Relaxed structures: amorphous Si91Ca9 oxynitride with 12% N

A learned potential made each cell by melting and quenching, and DFT then relaxed it at 0 K.

A cell of the glass, with its volume free (Ca3N8O57Si33), relaxed in r2SCAN+rVV10:
101
Lattice="11.4218 0 0 0 11.4218 0 0 0 11.4218" pbc="T T T"
Si 7.594 0.044 0.112
O 0.146 6.183 0.054
Si 2.094 1.23 0.41
Si 6.017 5.011 0.428
O 8.28 10.068 0.543
N 5.95 11.379 0.647
O 10.218 3.879 0.732
N 2.703 2.704 0.791
O 8.152 1.354 0.902
O 9.636 7.809 0.913
Ca 2.856 9.469 0.919
O 6.864 3.728 0.95
Si 9.376 9.306 1.446
O 10.701 10.229 1.367
O 1.492 0.188 1.553
O 5.821 5.957 1.734
O 10.662 1.459 1.833
Si 7.481 2.529 1.808
Si 11.392 0.064 2.107
Si 10.258 2.996 2.073
O 3.901 7.777 2.127
Si 5.835 0.268 2.305
O 6.273 1.809 2.657
O 8.752 3.055 2.707
Si 5.214 7.075 2.711
O 4.345 11.234 2.802
O 0.01 3.605 3.033
O 8.862 9.1 2.974
O 1.569 9.007 3.051
O 6.891 10.745 3.053
O 6.396 8.087 3.188
Ca 2.224 6.968 3.372
Si 7.389 9.312 3.59
O 0.051 11.15 3.683
O 2.502 2.62 3.94
O 4.584 6.273 4.065
Si 1.08 3.375 4.192
Si 1.17 10.077 4.184
Si 4.014 11.131 4.404
O 2.455 10.965 4.644
O 1.564 4.889 4.683
O 4.503 1.15 4.998
O 4.83 9.884 5.049
Si 3.634 2.516 5.123
O 4.684 3.788 5.074
O 7.44 9.501 5.199
Si 4.713 5.393 5.44
O 0.37 2.631 5.455
O 0.62 9.376 5.515
O 0.905 6.867 5.993
Si 6.086 9.633 6.072
Si 1.72 5.488 6.235
O 6.086 5.749 6.274
N 3.391 5.797 6.481
N 2.821 2.496 6.638
Si 0.794 8.329 6.711
Si 1.123 2.742 6.888
O 5.988 8.27 6.886
O 5.977 10.841 7.128
N 1.105 4.399 7.398
Ca 7.011 2.839 7.532
Si 6.282 6.841 7.531
O 8.407 1.246 7.592
O 2.148 8.489 7.585
O 10.893 8.453 7.622
O 4.893 1.568 7.961
O 4.69 4.129 8.009
O 3.336 10.744 7.955
O 0.533 1.865 8.091
Si 3.775 2.753 8.056
Si 3.895 5.612 8.146
Si 4.823 11.344 8.132
O 7.642 6.665 8.357
O 5.033 6.639 8.562
Si 2.387 9.628 8.776
O 9.694 10.566 8.758
Si 8.965 0.606 8.91
Si 10.872 9.502 8.878
O 0.872 10.28 8.901
O 7.88 4.093 8.964
Si 1.639 4.335 9.066
O 2.585 5.69 9.129
N 2.83 3.1 9.418
Si 7.978 5.544 9.565
O 5.229 11.034 9.64
Si 0.067 2.099 9.661
O 9.973 1.601 9.756
O 7.75 0.308 9.974
N 0.272 3.834 9.958
O 10.734 8.523 10.17
O 2.89 9.09 10.164
N 9.523 5.883 10.256
O 0.928 1.205 10.684
O 4.933 2.082 10.653
O 6.864 5.818 10.749
Si 4.836 0.488 10.926
Si 10.729 4.826 10.941
Si 3.717 3.173 11.005
Si 10.332 7.208 10.999
O 4.57 4.558 11.245
O 3.306 0.159 11.362

A cell of the glass, with its volume free (Ca3N8O57Si33), relaxed in r2SCAN+rVV10:
101
Lattice="11.3982 0 0 0 11.3982 0 0 0 11.3982" pbc="T T T"
Si 11.174 0.851 0.036
O 5.616 4.035 0.052
N 7.014 1.738 0.507
N 5.027 10.712 0.525
Si 8.048 9.266 0.576
O 11.222 10.697 0.57
O 4.246 8.421 0.794
Si 6.705 3.361 1.076
Si 6.334 0.236 1.204
O 7.857 4.604 1.221
O 2.205 9.907 1.182
O 7.634 10.641 1.268
O 10.714 1.656 1.406
Si 3.804 9.853 1.457
O 8.66 8.221 1.594
Si 0.668 9.97 1.71
O 11.348 8.53 1.991
O 9.864 6.288 2.414
O 9.966 3.812 2.543
Si 8.912 4.99 2.512
Si 9.944 7.902 2.536
O 6.275 3.172 2.616
O 6.065 0.643 2.764
Si 10.034 2.225 2.753
O 8.508 1.698 2.995
O 4.062 10.172 2.991
O 0.685 10.907 3.054
Si 6.932 1.875 3.372
O 7.991 5.085 3.839
O 9.656 8.517 3.983
O 10.842 2.059 4.152
O 5.464 5.512 4.488
Si 4.016 10.176 4.577
Si 1.045 10.695 4.604
Si 6.999 5.923 4.817
O 7.426 7.468 4.776
O 0.852 9.098 4.842
O 3.845 3.267 4.867
O 4.322 8.612 4.944
O 6.792 2.123 4.954
O 2.616 10.921 4.996
Si 8.474 8.718 5.111
N 7.668 10.137 5.109
Si 4.238 4.733 5.275
N 3.097 6.097 5.396
O 5.046 11.089 5.411
O 0.191 0.18 5.647
Si 10.652 1.511 5.668
O 9.103 1.172 5.916
Si 3.806 7.551 6.04
Si 6.476 10.539 6.127
O 1.091 4.311 6.247
O 0.616 6.893 6.233
Si 7.636 1.665 6.271
Si 1.066 8.434 6.277
O 7.07 5.524 6.374
Si 1.756 5.749 6.409
O 9.329 8.409 6.525
Ca 4.193 1.874 6.61
O 2.624 8.505 6.772
O 10.996 2.449 6.943
O 6.71 0.553 6.976
O 4.515 4.454 6.955
O 5.947 9.439 7.192
O 7.619 2.946 7.253
N 4.742 7.073 7.393
O 0.349 9.325 7.406
Si 0.511 3.614 7.616
O 9.17 5.853 7.667
Si 7.602 6.038 7.774
Si 10.224 8.814 7.806
O 2.405 5.829 7.927
Si 4.026 5.617 8.015
Si 5.652 8.269 8.248
O 1.748 2.964 8.403
O 9.655 10.19 8.443
O 7.089 7.423 8.52
O 3.069 0.802 8.563
O 11.232 4.758 8.554
Si 7.135 3.34 8.719
O 10.619 7.566 8.767
Ca 2.777 10.064 8.782
O 7.065 4.956 8.898
Si 10.189 5.972 8.943
O 5.623 2.83 9.067
Si 2.234 1.85 9.535
O 4.362 5.127 9.521
N 4.773 8.894 9.52
N 7.417 0.004 9.738
O 8.184 2.81 9.822
Si 8.902 10.693 9.76
Si 4.665 3.642 10.147
O 9.467 5.831 10.338
O 3.379 2.741 10.411
N 1.032 1.23 10.478
Si 7.95 1.353 10.522
O 9.642 0.718 10.593
O 9.093 9.434 10.768
Ca 7.48 6.206 10.912
Si 5.252 9.143 11.074
O 6.742 8.474 11.371

A cell of the glass, with its volume free (Ca4N8O58Si33), relaxed in r2SCAN+rVV10:
103
Lattice="11.0687 0 0 0 11.0687 0 0 0 11.0687" pbc="T T T"
O 7.022 5.213 0.02
O 7.54 10.91 0.131
O 5.115 10.117 0.409
O 5.04 3.774 0.466
O 2.626 7.542 0.456
O 1.008 4.501 0.663
O 10.093 10.917 0.712
Si 4.082 2.644 1.01
Si 8.572 0.16 1.314
Si 9.899 6.554 1.272
O 11.056 7.742 1.31
O 1.045 1.672 1.362
N 8.318 6.973 1.384
O 5.043 1.455 1.488
Si 7.234 5.722 1.59
Si 1.55 7.52 1.67
Si 4.917 10.96 1.76
O 8.467 1.645 1.981
Si 0.786 4.885 2.216
O 3.394 3.288 2.316
O 7.5 4.259 2.32
O 5.871 6.338 2.309
O 10.353 5.433 2.376
Ca 0.67 0.012 2.546
O 1.786 6.154 2.523
O 8.602 10.077 2.477
O 3.456 10.722 2.451
O 1.734 8.846 2.621
O 6.1 10.683 2.82
Si 8.028 2.899 2.987
O 4.264 8.422 2.994
O 1.024 3.65 3.235
Si 5.525 7.471 3.391
Si 3.059 9.417 3.356
Si 7.346 9.904 3.494
Si 2.513 3.087 3.626
O 6.823 8.412 3.719
O 6.846 2.251 3.938
O 9.336 3.367 3.86
O 10.507 1.152 4.066
O 2.51 1.543 4.133
O 4.938 6.921 4.789
N 2.429 10.087 4.843
N 7.778 10.922 4.834
Si 10.35 2.635 4.875
O 2.959 4.004 4.885
O 4.903 0.594 5.018
Si 6.482 1.088 5.024
Si 9.448 0.318 5.137
Si 3.242 0.574 5.273
O 10.504 10.151 5.335
O 0.744 7.943 5.384
O 0.574 3.186 5.733
O 7.338 6.681 5.713
Si 0.948 9.501 5.681
N 9.925 5.813 5.925
N 9.399 1.763 6.099
O 7.85 4.064 6.055
Si 1.939 4.201 6.147
Si 5.795 6.902 6.133
Si 8.392 5.603 6.379
Si 0.12 6.724 6.374
O 6.694 1.761 6.52
N 1.534 5.783 6.673
O 2.915 1.026 6.752
Si 8.071 2.647 6.78
O 5.311 5.615 6.978
O 5.561 8.218 7.112
O 1.044 9.877 7.283
N 2.504 3.68 7.676
O 10.754 7.65 7.729
Ca 1.045 1.852 7.819
O 7.834 5.708 7.997
Ca 4.568 2.164 8.109
O 8.426 2.926 8.302
Si 1.919 5.184 8.272
Si 6.196 5.368 8.316
Si 0.368 8.911 8.437
Si 5.485 8.209 8.748
N 5.816 3.936 8.97
O 0.486 5.142 9.026
O 2.859 6.155 9.206
O 5.97 6.741 9.247
O 10.319 9.743 9.303
O 5.619 0.653 9.355
O 4.024 8.481 9.364
O 1.472 8.461 9.484
O 6.56 9.214 9.453
O 9.5 1.13 9.642
Si 8.718 2.554 9.831
O 0.787 2.909 9.917
Si 2.768 7.612 9.906
Ca 8.28 6.941 9.966
O 1.007 0.463 10.073
Si 10.504 0.01 10.206
Si 6.179 10.607 10.298
Si 11.05 4.468 10.417
O 9.633 3.641 10.54
Si 6.303 3.83 10.541
O 7.354 2.577 10.699
O 10.185 5.952 10.829
Si 1.477 1.869 10.938
O 3.104 2.097 10.883

A cell of the glass, with its volume free (Ca3N8O57Si33), relaxed in r2SCAN+rVV10:
101
Lattice="10.8957 0 0 0 10.8957 0 0 0 10.8957" pbc="T T T"
O 5.476 5.87 0.302
O 2.723 6.341 0.343
O 3.96 3.864 0.411
Si 2.647 2.887 0.535
Si 7.121 0.112 0.732
N 5.466 0.643 0.673
Si 3.976 5.459 0.8
O 2.42 9.055 1.014
O 1.527 3.87 1.1
Si 10.82 4.126 1.059
O 7.155 9.5 1.322
O 10.318 2.594 1.437
O 8.212 1.021 1.536
O 3.008 1.629 1.485
Ca 6.42 3.875 1.788
O 10.566 5.55 1.839
Si 4.392 0.892 1.942
O 8.868 7.688 1.945
O 3.864 5.462 2.402
Si 9.133 2.048 2.472
Si 7.803 8.737 2.601
Si 2.788 9.312 2.573
O 3.971 10.409 2.675
O 5.28 1.899 2.848
Si 9.889 6.714 2.752
N 8.32 3.442 2.866
O 3.189 7.862 3.108
O 1.5 9.84 3.396
O 10.888 7.754 3.494
O 8.445 9.901 3.521
Si 3.158 6.329 3.581
O 6.785 7.946 3.561
N 9.762 1.255 3.937
O 9.07 5.912 3.882
N 5.753 4.173 4.049
O 1.67 5.815 4.006
Si 9.053 4.294 4.085
N 10.816 3.754 4.192
Si 5.263 2.636 4.33
Si 0.631 8.912 4.419
Si 9.165 10.714 4.707
O 4.097 6.216 4.847
Si 10.818 2.202 4.943
O 3.748 2.404 4.873
O 1.341 1.429 5.109
Si 0.932 4.826 5.076
O 6.24 1.713 5.225
Si 5.389 5.268 5.217
Si 6.66 7.903 5.218
O 10.441 9.813 5.206
O 5.183 8.69 5.391
O 1.692 8.248 5.476
O 3.509 10.838 5.534
O 8.493 4.11 5.615
O 6.5 6.349 5.64
Si 2.823 1.417 5.728
O 2.17 4.215 5.941
O 8.288 0.3 6.011
O 7.766 8.58 6.101
Si 4.591 9.884 6.232
O 10.795 5.285 6.297
Si 6.916 1.037 6.493
O 10.374 2.595 6.505
O 4.744 4.552 6.563
Si 9.69 4.09 6.718
O 5.809 10.725 6.939
Si 3.218 4.872 6.998
Si 2.178 7.871 6.952
O 2.847 6.444 7.198
O 2.809 1.71 7.328
O 3.451 9.057 7.317
N 7.214 2.096 7.802
O 0.947 8.084 7.931
O 9.105 4.373 8.185
Ca 7.73 8.956 8.292
O 3.051 4.096 8.413
Si 3.231 2.5 8.673
Si 6.225 3.125 8.843
O 5.938 4.705 8.869
O 9.801 6.718 8.962
Si 3.274 9.604 8.953
N 4.847 2.103 9.128
O 6.422 7.386 9.104
Si 10.735 8.028 9.13
O 2.025 10.497 9.143
O 9.859 9.35 9.195
Si 8.086 1.641 9.276
O 4.692 10.253 9.266
O 9.629 1.597 9.363
Si 9.303 5.279 9.516
O 3.221 8.145 9.622
Si 6.428 5.989 9.798
N 7.198 0.237 9.863
Si 5.454 0.64 9.858
Ca 0.186 0.243 10.023
O 2.254 2.245 9.978
O 7.265 2.859 10.13
O 7.92 5.523 10.344
O 10.353 4.494 10.45
O 0.683 7.806 10.511
Si 2.245 7.828 10.86

A cell of the glass, with its volume free (Ca3N8O59Si34), relaxed in r2SCAN+rVV10:
104
Lattice="11.344 0 0 0 11.344 0 0 0 11.344" pbc="T T T"
O 8.293 0.8 0.061
O 2.492 7.544 0.116
Ca 6.434 9.405 0.117
Si 4.594 1.16 0.272
O 10.453 5.214 0.63
O 8.505 9.572 0.578
O 1.298 2.886 0.941
Si 0.704 11.052 0.936
O 5.737 0.264 0.965
Si 8.862 11.016 1.086
O 1.126 9.504 1.171
O 10.49 11.275 1.273
O 3.755 2.025 1.362
Si 1.708 8.046 1.472
O 0.554 6.977 1.846
O 1.599 0.572 2.005
Si 2.245 2.053 1.959
Si 10.641 5.99 1.984
O 5.76 8.704 2.085
O 6.547 2.489 2.208
Si 6.413 0.935 2.323
N 7.887 0.061 2.538
O 9.361 6.829 2.47
O 6.834 5.729 2.625
O 2.784 7.949 2.651
O 10.864 4.786 3.109
Si 8.003 6.498 3.311
O 2.29 2.801 3.389
O 5.298 0.588 3.539
O 2.905 5.393 3.646
Si 5.842 8.328 3.611
Ca 6.512 3.893 3.769
Si 3.212 6.994 3.884
Si 8.359 0.137 4.131
O 4.787 7.149 4.131
N 7.478 7.907 4.147
O 9.072 1.588 4.401
Si 2.847 3.947 4.363
Si 10.093 4.714 4.514
O 8.605 5.289 4.457
O 9.196 10.19 4.603
O 5.375 9.529 4.655
Si 5.555 11.087 4.887
O 4.296 3.519 4.965
O 2.241 7.45 5.103
Si 8.543 8.786 5.146
O 7.121 0.1 5.23
O 0.069 0.865 5.219
O 9.96 7.959 5.197
O 11.14 5.747 5.444
Si 10.134 1.777 5.589
N 10.535 3.453 5.625
O 1.906 4.033 5.691
O 1.305 9.886 5.753
O 6.538 2.868 6
Si 1.052 0.064 6.214
O 2.393 0.975 6.172
O 4.827 0.191 6.295
Si 0.48 4.396 6.27
Si 10.571 7.082 6.349
Si 1.931 8.489 6.319
Si 5.116 3.415 6.413
O 7.941 8.935 6.642
O 5.102 4.973 6.942
O 9.479 1.165 6.962
Si 3.649 0.908 7.179
N 0.602 7.629 7.173
N 3.312 8.744 7.216
O 9.455 6.404 7.277
Ca 6.948 0.994 7.466
O 0.393 0.115 7.711
N 4.351 2.42 7.655
O 0.619 4.965 7.754
Si 10.188 0.28 8.198
Si 3.763 7.543 8.153
Si 8.076 9.33 8.241
Si 1.008 6.46 8.339
O 9.51 10.163 8.276
Si 5.617 5.447 8.408
O 3.056 0.189 8.518
O 7.209 5.484 8.466
O 5.211 7.04 8.622
Si 8.569 6.341 8.65
N 2.662 6.498 8.838
O 6.89 10.213 8.798
O 8.259 7.884 9.042
O 7.613 2.097 9.11
Si 4.231 2.917 9.338
O 4.816 4.448 9.422
O 10.053 1.15 9.525
O 9.445 5.471 9.649
N 2.602 2.448 9.883
O 0.516 6.573 9.898
Si 2.467 0.677 9.972
O 0.157 3.757 10.085
Si 8.683 1.822 10.222
O 5.139 2.064 10.386
Si 2.069 6.37 10.467
Si 10.108 4.402 10.648
O 1.103 0.169 10.717
Si 1.569 3.475 10.804
O 3.601 0.05 10.973
O 9.139 3.189 10.982
O 2.331 4.905 11.058

A cell of the glass, with its volume free (Ca4N8O58Si33), relaxed in r2SCAN+rVV10:
103
Lattice="11.3106 0 0 0 11.3106 0 0 0 11.3106" pbc="T T T"
Si 10.143 0.018 0.036
Si 1.884 0.784 0.031
N 2.699 2.349 0.049
O 1.669 4.874 0.046
O 9.876 5.439 0.002
O 0.306 0.755 0.21
O 6.46 1.497 0.25
O 9.121 1.254 0.366
Si 7.905 2.22 0.657
O 9.909 10.027 0.884
Si 2.25 3.776 0.981
N 2.742 10.949 1.072
Si 9.811 5.749 1.636
Ca 8.12 8.961 1.581
O 11.243 6.59 1.756
Ca 4.699 1.982 1.915
O 3.668 4.248 1.863
O 1.318 8.684 2.025
N 8.545 6.674 2.07
O 7.673 2.455 2.233
O 5.993 7.506 2.167
O 10.119 4.286 2.277
O 6.518 4.799 2.26
Si 2.002 10.115 2.387
N 1.472 3.722 2.569
Si 7.01 6.345 2.615
Si 0.943 7.309 2.793
O 2.341 6.427 2.902
O 10.783 1.863 3.018
Si 11.181 3.435 3.125
Si 2.701 4.821 3.1
O 7.622 10.407 3.054
Si 7.145 3.634 3.207
O 0.946 11.017 3.215
O 3.208 9.635 3.388
N 4.281 0.894 3.942
Ca 4.728 7.587 3.886
Si 11.23 0.667 4.029
O 5.863 2.951 3.958
O 8.279 4.229 4.15
O 6.802 6.331 4.316
O 0.319 7.425 4.26
O 5.481 9.714 4.375
Si 4.088 10.618 4.368
Si 6.983 10.434 4.481
O 3.407 4.887 4.562
O 11.261 3.846 4.705
O 9.938 11.247 4.66
Si 5.457 1.662 4.896
O 9.231 6.622 4.996
O 6.71 0.64 5.094
Si 8.019 5.5 5.204
O 0.717 1.381 5.265
Si 10.505 7.466 5.463
N 7.846 9.623 5.744
Si 0.59 2.88 5.859
O 10.406 9.037 5.85
O 3.506 10.298 5.851
Si 9.423 10.313 5.891
Si 2.927 4.781 6.138
O 2.075 3.42 6.235
O 5.026 2.212 6.378
N 7.742 4.791 6.639
O 2.024 6.043 6.582
O 10.968 6.837 6.852
O 5.603 9.017 7.041
O 4.21 4.857 7.089
O 10.986 2.974 7.174
Si 7.217 8.808 7.15
Si 4.324 9.975 7.205
O 9.399 11.221 7.259
O 7.338 7.249 7.452
Si 0.932 6.475 7.744
O 4.885 0.04 7.809
Si 4.7 1.642 7.849
Si 7.408 5.683 7.953
O 3.286 9.281 8.167
O 3.254 2.074 8.387
O 8.024 9.41 8.446
Si 11.238 3.615 8.629
O 0.362 5.178 8.599
Si 4.49 5.334 8.634
Si 8.75 10.84 8.712
O 6.064 5.258 8.818
O 4.059 6.857 8.943
N 1.43 7.515 8.931
O 5.626 1.996 9.151
O 8.456 5.601 9.232
Si 2.972 8.047 9.154
O 7.505 0.319 9.43
O 1.15 2.883 9.357
O 9.933 3.439 9.542
Si 2.731 2.964 9.641
O 3.632 4.315 9.586
O 9.966 10.97 9.751
O 2.479 0.028 10.002
Si 6.129 0.785 10.108
Si 8.986 4.524 10.279
O 3.308 8.783 10.629
O 5.04 10.94 10.601
Ca 0.509 6.545 10.754
Si 3.506 10.371 10.86
O 7.964 3.624 11.159
